Relaxed structures: P4/mmm MnAl(001) on Fm-3m Au(100)

1 cell of MnAl(001) on 1 of Au(100), with [010] along [011]; the film is strained by +4.2% and +4.2% in the plane and −4.6% along its normal. The learned potential PET-MAD placed the film on the substrate, for up to three pairs of terminations. DFT then relaxed up to 6 Å on each side of the interface, with the rest of the substrate held and the rest of the film rigid, and the same atoms of each slab alone.

The interface (4 Al, 6 Au and 4 Mn atoms), relaxed in r2SCAN+rVV10:
14
Lattice="2.9074 0 0 0 2.9074 0 0 0 38.4" pbc="T T F"
Au 1.456 1.448 7.293
Au 0.001 2.9 9.33
Au 1.46 1.457 11.398
Au 0.009 2.903 13.427
Au 1.465 1.442 15.46
Au 0.015 2.889 17.532
Mn 1.469 1.433 19.338
Al 0.016 2.886 21.091
Mn 1.469 1.432 22.759
Al 0.016 2.886 24.425
Mn 1.47 1.432 26.104
Al 0.016 2.886 27.783
Mn 1.47 1.432 29.462
Al 0.016 2.886 31.141

The strained slab of P4/mmm MnAl(001) alone (4 Al and 4 Mn atoms), relaxed in r2SCAN+rVV10:
8
Lattice="2.9074 0 0 0 2.9074 0 0 0 25.6" pbc="T T F"
Mn 1.468 1.433 6.933
Al 0.014 2.886 8.623
Mn 1.468 1.433 10.293
Al 0.014 2.886 11.96
Mn 1.468 1.433 13.64
Al 0.014 2.886 15.319
Mn 1.468 1.433 16.997
Al 0.014 2.886 18.676

The interface (4 Al, 6 Au and 4 Mn atoms), relaxed in r2SCAN+rVV10:
14
Lattice="2.9074 0 0 0 2.9074 0 0 0 38.4" pbc="T T F"
Au 1.456 1.448 7.284
Au 0.001 2.9 9.321
Au 1.46 1.457 11.388
Au 0.015 0.003 13.443
Au 1.476 1.448 15.498
Au 0.03 2.887 17.625
Al 1.486 1.429 19.383
Mn 0.032 2.881 21.031
Al 1.486 1.427 22.712
Mn 0.033 2.88 24.4
Al 1.486 1.427 26.079
Mn 0.033 2.88 27.758
Al 1.486 1.427 29.437
Mn 0.033 2.88 31.116

The strained slab of P4/mmm MnAl(001) alone (4 Al and 4 Mn atoms), relaxed in r2SCAN+rVV10:
8
Lattice="2.9074 0 0 0 2.9074 0 0 0 25.6" pbc="T T F"
Al 1.487 1.427 7.011
Mn 0.033 2.881 8.599
Al 1.487 1.427 10.275
Mn 0.033 2.881 11.96
Al 1.487 1.427 13.64
Mn 0.033 2.881 15.319
Al 1.487 1.427 16.997
Mn 0.033 2.881 18.676
